Relaxed point defects in Na3TaSe4 (P-421c)

Each is one defect in a periodic cell, named by the atoms that it adds and removes. Nearby atoms may have rearranged, and its site needn't be the most stable one. Unless it was free, the lattice is the bulk crystal's, which may come from another functional.

Na in place of one Se atom (Na19Se23Ta6, charge +2, atomic moments summing to 0.6 μB), loosely relaxed in r2SCAN+rVV10:
48
Lattice="7.3373 -7.3373 0 7.3373 0 -7.5868 7.3373 7.3373 7.5868" pbc="T T T"
Se 12.443 -2.617 -6.193
Se 13.189 -6.1 -5.357
Se 9.054 -0.909 -5.413
Na 14.222 -3.6 -4.137
Ta 7.491 0.197 -3.968
Na 10.578 -3.807 -3.94
Ta 14.546 -0.01 -3.767
Na 3.726 -0.141 -3.483
Na 11.369 3.747 -3.271
Na 11.028 -0.047 -3.106
Se 8.816 1.964 -2.96
Se 6.35 -1.262 -2.405
Se 8.507 -5.762 -2.339
Se 13.505 -1.504 -2.075
Se 12.135 -5.143 -1.568
Se 9.702 -2.045 -1.353
Se 17.235 -2.122 -1.232
Se 12.251 2.015 -1.096
Ta 11.897 -2.893 -0.825
Na 7.068 -3.613 -0.714
Na 7.637 3.513 -0.628
Na 14.629 3.731 -0.584
Na 14.556 7.191 -0.112
Na 4.207 -0.313 0.01
Ta 18.216 3.592 -0.039
Na 7.679 -0.019 0.053
Na 14.653 0.308 0.173
Ta 11.004 3.621 0.183
Na 18.281 -0.024 0.577
Na 10.955 -0.04 0.867
Se 16.535 2.473 1.287
Se 9.332 2.362 1.405
Se 12.242 -2.704 1.52
Se 12.478 4.877 1.602
Na 10.135 -5.085 1.71
Se 16.124 -1.148 2.377
Se 5.568 1.096 2.405
Se 8.71 -1.42 2.531
Se 12.979 1.183 2.594
Na 7.336 3.688 3.152
Na 14.537 3.695 3.263
Na 10.887 3.427 3.842
Ta 14.629 -0.001 3.865
Na 10.878 -0.085 4.426
Se 8.445 1.611 5.057
Se 13.461 -1.652 5.171
Se 9.852 5.195 6.083
Se 12.087 1.991 6.236

Na in place of one Ta atom (Na19Se24Ta5, charge -4), relaxed in r2SCAN+rVV10:
48
Lattice="7.3373 -7.3373 0 7.3373 0 -7.5868 7.3373 7.3373 7.5868" pbc="T T T"
Na 7.317 -0.036 -7.109
Se 9.296 -1.45 -5.356
Se 12.828 -5.948 -5.217
Na 14.573 -3.896 -4.249
Na 10.99 -3.75 -4.077
Na 7.471 0.028 -3.799
Na 10.738 3.562 -3.679
Na 10.855 -0.009 -3.352
Na 3.95 -0.081 -3.301
Se 8.552 -5.798 -2.39
Se 6.031 -1.862 -2.389
Se 13.466 -1.536 -2.411
Se 8.862 1.897 -2.155
Se 12.222 -5.247 -1.351
Se 9.807 -2.138 -1.375
Se 17.184 -1.908 -1.256
Se 12.382 2.097 -1.273
Na 7.174 -3.773 -0.624
Na 14.711 -3.66 -0.546
Na 14.673 3.802 -0.488
Na 7.275 -0.13 -0.414
Ta 10.988 -3.699 0.002
Na 14.757 0.181 -0.008
Ta 10.967 3.645 -0.049
Ta 18.27 3.701 0.04
Na 3.681 -0.109 0.45
Na 10.914 0.048 0.449
Na 18.375 0.075 0.663
Se 16.556 2.372 1.195
Se 5.331 -2.473 1.272
Se 12.557 4.867 1.296
Se 9.41 -4.904 1.35
Se 12.541 -2.472 1.385
Se 9.555 2.553 1.561
Se 8.924 -1.235 2.422
Se 16.196 -1.187 2.434
Se 5.767 1.201 2.369
Se 13.08 1.213 2.475
Na 14.804 3.912 3.241
Na 7.337 3.691 3.284
Ta 7.311 -0.021 3.735
Ta 14.662 0.012 3.827
Na 11.345 3.802 3.92
Na 10.974 0.044 4.344
Se 8.481 1.583 5.063
Se 13.431 -1.57 5.152
Se 9.726 5.153 6.111
Se 12.008 2.036 6.234

Na in place of one Ta atom (Na19Se24Ta5, charge -3, atomic moments summing to 0.6 μB), relaxed in r2SCAN+rVV10:
48
Lattice="7.3373 -7.3373 0 7.3373 0 -7.5868 7.3373 7.3373 7.5868" pbc="T T T"
Ta 11.218 -3.919 -7.404
Na 14.435 -7.243 -7.207
Se 12.582 -5.697 -5.31
Se 8.997 -1.404 -5.271
Na 14.543 -3.715 -4.276
Na 10.873 -3.647 -3.953
Na 7.291 0.328 -3.871
Na 10.751 3.473 -3.681
Na 3.822 -0.025 -3.353
Na 10.773 0.004 -3.308
Se 6.049 -1.842 -2.574
Se 8.645 -5.785 -2.461
Se 13.48 -1.523 -2.368
Se 8.811 1.877 -2.155
Se 9.835 -2.171 -1.395
Se 12.223 -5.315 -1.274
Se 17.221 -1.954 -1.323
Se 12.395 2.096 -1.256
Na 7.316 -3.685 -0.69
Na 14.719 -3.653 -0.532
Na 14.827 3.86 -0.498
Na 7.201 -0.059 -0.402
Ta 10.972 -3.739 0.032
Na 14.692 0.203 -0.022
Ta 10.998 3.651 -0.046
Na 10.859 0.053 0.425
Na 3.574 -0.115 0.58
Na 18.309 -0.039 0.631
Se 16.6 2.351 1.187
Se 9.336 -4.911 1.346
Se 5.411 -2.35 1.269
Se 12.584 4.89 1.285
Se 12.484 -2.502 1.439
Se 9.57 2.556 1.554
Se 8.875 -1.197 2.408
Se 16.221 -1.234 2.418
Se 5.713 1.226 2.466
Se 13.091 1.158 2.477
Na 14.729 3.703 3.134
Na 7.334 3.665 3.278
Ta 7.311 0.011 3.779
Ta 14.723 -0.005 3.816
Na 11.333 3.651 3.846
Na 11.016 -0.05 4.311
Se 8.555 1.593 5.085
Se 13.587 -1.593 5.208
Se 12.267 1.888 6.225
Se 10.156 5.041 6.252

Ta in place of one Se atom (Na18Se23Ta7, charge +3), loosely relaxed in r2SCAN+rVV10:
48
Lattice="7.3373 -7.3373 0 7.3373 0 -7.5868 7.3373 7.3373 7.5868" pbc="T T T"
Se 12.565 -2.714 -6.251
Se 9.718 -0.884 -5.227
Ta 7.916 0.509 -4.377
Na 14.48 -3.427 -4.228
Na 10.746 -3.497 -3.713
Ta 14.454 0.001 -3.613
Na 3.584 -0.162 -3.487
Se 9.154 2.122 -3.071
Na 11.495 3.859 -3.121
Se 6.466 -0.807 -2.945
Na 10.976 -0.138 -2.584
Se 8.515 -5.615 -2.493
Se 15.706 1.629 -2.38
Se 13.393 -1.573 -2.138
Se 12.061 -5.28 -1.492
Se 9.42 -2.193 -1.189
Se 17.053 -2.173 -1.231
Na 6.809 -3.433 -1.028
Se 12.168 2.034 -0.958
Na 14.557 3.662 -0.532
Na 14.42 -3.628 -0.364
Ta 10.118 -4.428 -0.315
Na 4.369 -0.431 -0.105
Na 7.769 0.02 -0.109
Ta 18.229 3.535 0.01
Na 14.568 0.323 0.102
Ta 10.818 3.633 0.242
Na 18.147 -0.079 0.521
Na 10.956 -0.299 0.879
Se 7.888 -5.391 1.093
Se 9.111 2.363 1.379
Se 16.555 2.554 1.43
Se 11.183 -3.281 1.624
Se 12.24 4.937 1.703
Ta 3.004 1.697 2.174
Se 15.942 -1.101 2.323
Se 5.51 1.158 2.52
Se 8.645 -1.146 2.579
Se 12.825 1.2 2.607
Na 14.541 3.869 3.141
Na 7.458 3.769 3.38
Ta 14.533 0.086 3.849
Na 10.863 3.239 3.851
Na 10.792 -0.095 4.524
Se 13.487 -1.568 5.259
Se 9.928 5.106 6.021
Se 12.057 1.862 6.359
Na 8.001 6.934 7.179

Ta in place of one Se atom (Na18Se23Ta7, charge -1, atomic moments summing to 1.1 μB), relaxed in r2SCAN+rVV10:
48
Lattice="7.3373 -7.3373 0 7.3373 0 -7.5868 7.3373 7.3373 7.5868" pbc="T T T"
Se 13.698 -5.966 -5.727
Ta 9.076 1.788 -5.584
Se 9.182 -0.885 -5.272
Na 14.316 -3.431 -4.235
Ta 7.41 0.13 -3.89
Na 18.311 -3.436 -3.665
Ta 14.707 -0.015 -3.705
Na 10.753 -3.5 -3.442
Na 3.637 0.025 -3.204
Na 11.138 0.132 -3.22
Se 8.721 2.008 -2.92
Se 8.479 -5.692 -2.602
Se 6.161 -1.478 -2.546
Se 13.376 -1.484 -2.281
Se 12.027 -5.286 -1.362
Se 12.177 2.205 -1.406
Se 17.112 -1.974 -1.228
Se 9.571 -2.214 -1.049
Na 14.458 -3.752 -0.5
Na 14.611 3.663 -0.522
Na 7.271 -3.925 -0.449
Na 14.907 -0.035 -0.007
Ta 10.95 3.681 0.028
Na 7.448 -0.421 0.123
Ta 10.713 -3.98 0.296
Na 3.927 -0.091 0.366
Na 11.11 -0.242 0.518
Na 18.561 0.027 0.537
Se 5.23 -2.485 1.303
Se 9.376 2.353 1.274
Se 16.779 2.482 1.392
Se 12.434 -2.721 1.526
Se 12.529 4.83 1.453
Se 5.897 1.057 2.35
Se 13.107 1.104 2.257
Se 16.299 -1.26 2.445
Se 8.954 -1.318 2.631
Na 7.243 3.631 3.216
Na 14.548 3.685 3.229
Ta 14.663 -0.017 3.701
Na 10.81 3.712 3.768
Na 10.997 0.047 4.331
Se 13.469 -1.512 5.175
Se 8.513 1.681 5.161
Se 12.117 2.15 6.093
Se 9.757 5.263 6.212
Na 7.698 7.215 7.262
Ta 10.967 3.674 7.55

Ta in place of one Na atom (Na17Se24Ta7, charge +4), loosely relaxed in r2SCAN+rVV10:
48
Lattice="7.3373 -7.3373 0 7.3373 0 -7.5868 7.3373 7.3373 7.5868" pbc="T T T"
Se 13.133 -5.752 -5.221
Se 8.897 -0.97 -5.182
Ta 14.651 -3.63 -4.756
Ta 7.367 0.288 -3.862
Ta 14.606 -0.236 -3.769
Na 10.801 -3.746 -3.626
Na 11.195 3.813 -3.562
Na 3.568 -0.021 -3.256
Na 10.969 0.14 -3.232
Se 13.553 -2.251 -2.828
Se 8.394 2.258 -2.833
Se 8.545 -5.782 -2.412
Se 6.213 -1.136 -2.363
Se 15.77 1.241 -2.331
Se 9.901 -1.868 -1.398
Se 17.144 -2.132 -1.272
Se 12.188 2.062 -1.336
Se 12.093 -5.158 -1.187
Na 7.306 -3.575 -0.985
Na 14.662 3.672 -0.503
Na 14.69 -3.543 -0.264
Ta 10.923 -3.495 0.037
Na 7.472 0.191 0.048
Ta 18.405 3.58 -0.008
Ta 11.001 3.624 0.076
Na 14.752 0.119 0.258
Na 18.254 -0.061 0.526
Na 3.66 0.018 0.534
Na 11.129 0.059 0.614
Se 9.065 -4.642 1.248
Se 5.569 -2.59 1.237
Se 9.4 2.332 1.382
Se 16.834 2.497 1.426
Se 12.556 4.9 1.431
Se 12.492 -2.45 1.487
Se 8.826 -1.499 2.41
Se 16.25 -1.259 2.449
Se 5.766 1.02 2.462
Se 13.113 1.186 2.48
Na 14.641 3.688 3.107
Na 7.396 3.56 3.352
Na 11.012 3.631 3.744
Ta 14.684 -0.048 3.814
Na 11.078 -0.075 4.389
Se 13.508 -1.659 5.168
Se 12.141 2.001 6.17
Se 9.949 5.227 6.287
Na 14.585 -0.041 7.447

Ta in place of one Na atom (Na17Se24Ta7, charge +3, atomic moments summing to 0.7 μB), relaxed in r2SCAN+rVV10:
48
Lattice="7.3373 -7.3373 0 7.3373 0 -7.5868 7.3373 7.3373 7.5868" pbc="T T T"
Se 13.096 -5.738 -5.215
Se 8.921 -0.969 -5.188
Ta 14.645 -3.631 -4.728
Ta 7.393 0.347 -3.9
Ta 14.583 -0.288 -3.814
Na 10.894 -3.733 -3.661
Na 11.116 3.788 -3.575
Na 3.599 0.008 -3.25
Na 10.967 0.122 -3.218
Se 8.383 2.28 -2.757
Se 13.562 -2.251 -2.744
Se 8.542 -5.748 -2.45
Se 6.259 -1.11 -2.408
Se 15.747 1.207 -2.377
Se 9.884 -1.903 -1.392
Se 12.192 2.078 -1.33
Se 12.06 -5.202 -1.196
Se 17.155 -2.108 -1.245
Na 7.306 -3.554 -0.94
Na 14.683 3.689 -0.523
Na 14.661 -3.583 -0.279
Ta 10.903 -3.536 0.043
Na 7.444 0.167 0.042
Ta 11 3.63 0.086
Na 14.771 0.093 0.217
Na 3.668 0 0.548
Na 18.295 -0.044 0.549
Na 11.121 0.035 0.61
Se 9.068 -4.708 1.248
Se 5.518 -2.534 1.25
Se 9.405 2.335 1.393
Se 16.822 2.504 1.398
Se 12.557 4.893 1.448
Se 12.482 -2.489 1.495
Se 8.85 -1.526 2.404
Se 16.251 -1.252 2.454
Se 5.738 1.025 2.463
Se 13.111 1.186 2.462
Na 14.676 3.73 3.115
Na 7.361 3.544 3.337
Ta 14.683 -0.034 3.809
Na 11.005 3.614 3.76
Na 11.059 -0.073 4.387
Se 13.513 -1.631 5.185
Se 12.166 2.014 6.173
Se 9.95 5.222 6.252
Na 14.627 0.024 7.469
Ta 11.077 3.596 7.575
